Relaxed crystal structures

ScB3C3 (R-3c), relaxed in r2SCAN:
{"group": "R-3c", "cell": {"a": 4.692, "c": 22.636}, "sites": [["Sc", "6b", 0, 0, 0], ["C", "18e", 0.3364, 0, 0.25], ["B", "18e", 0.6711, 0, 0.25]]}

MgB2C2 (R-3c), relaxed in r2SCAN:
{"group": "R-3c", "cell": {"a": 4.746, "c": 43.681}, "sites": [["Mg", "12c", 0, 0, 0.1667], ["Mg", "6a", 0, 0, 0.25], ["C", "36f", 0.3385, 0.0025, 0.0404], ["B", "36f", 0.6704, -0.0029, 0.0414]]}

Al4C3 (R-3c), relaxed in r2SCAN:
{"group": "R-3c", "cell": {"a": 5.819, "c": 34.081}, "sites": [["Al", "36f", 0.2972, -0.0187, 0.1956], ["Al", "12c", 0, 0, 0.0878], ["C", "6b", 0, 0, 0], ["C", "12c", 0, 0, 0.1637], ["C", "18e", 0.3488, 0, 0.25]]}

Al8B4C3 (R-3c), relaxed in r2SCAN:
{"group": "R-3c", "cell": {"a": 5.827, "c": 34.808}, "sites": [["Al", "36f", 0.3038, -0.0158, 0.1923], ["Al", "12c", 0, 0, 0.0904], ["B", "6a", 0, 0, 0.25], ["B", "6b", 0, 0, 0], ["B", "12c", 0, 0, 0.1583], ["C", "18e", 0.2837, 0, 0.25]]}

Mg2Al6B2C5 (R-3c), relaxed in r2SCAN:
{"group": "R-3c", "cell": {"a": 5.851, "c": 34.63}, "sites": [["Al", "36f", 0.312, -0.0031, 0.1942], ["Mg", "12c", 0, 0, 0.0832], ["B", "6a", 0, 0, 0.25], ["B", "6b", 0, 0, 0], ["C", "12c", 0, 0, 0.1631], ["C", "18e", 0.2723, 0, 0.25]]}

LiMgB3C3 (R-3c), relaxed in r2SCAN:
{"group": "R-3c", "cell": {"a": 4.743, "c": 43.387}, "sites": [["Li", "12c", 0, 0, 0.1674], ["Mg", "6b", 0, 0, 0], ["Mg", "6a", 0, 0, 0.25], ["C", "36f", 0.3353, 0.0031, 0.0399], ["B", "36f", 0.6644, -0.0033, 0.0409]]}

TaCN3 (R-3c), relaxed in r2SCAN:
{"group": "R-3c", "cell": {"a": 4.729, "c": 14.955}, "sites": [["Ta", "6b", 0, 0, 0], ["C", "6a", 0, 0, 0.25], ["N", "18e", 0.2866, 0, 0.25]]}

Be7Al2C2N4 (R-3c), relaxed in r2SCAN:
{"group": "R-3c", "cell": {"a": 5.264, "c": 29.191}, "sites": [["Be", "36f", 0.3106, -0.0132, 0.1893], ["Al", "12c", 0, 0, 0.0928], ["Be", "6a", 0, 0, 0.25], ["N", "6b", 0, 0, 0], ["C", "12c", 0, 0, 0.1625], ["N", "18e", 0.314, 0, 0.25]]}
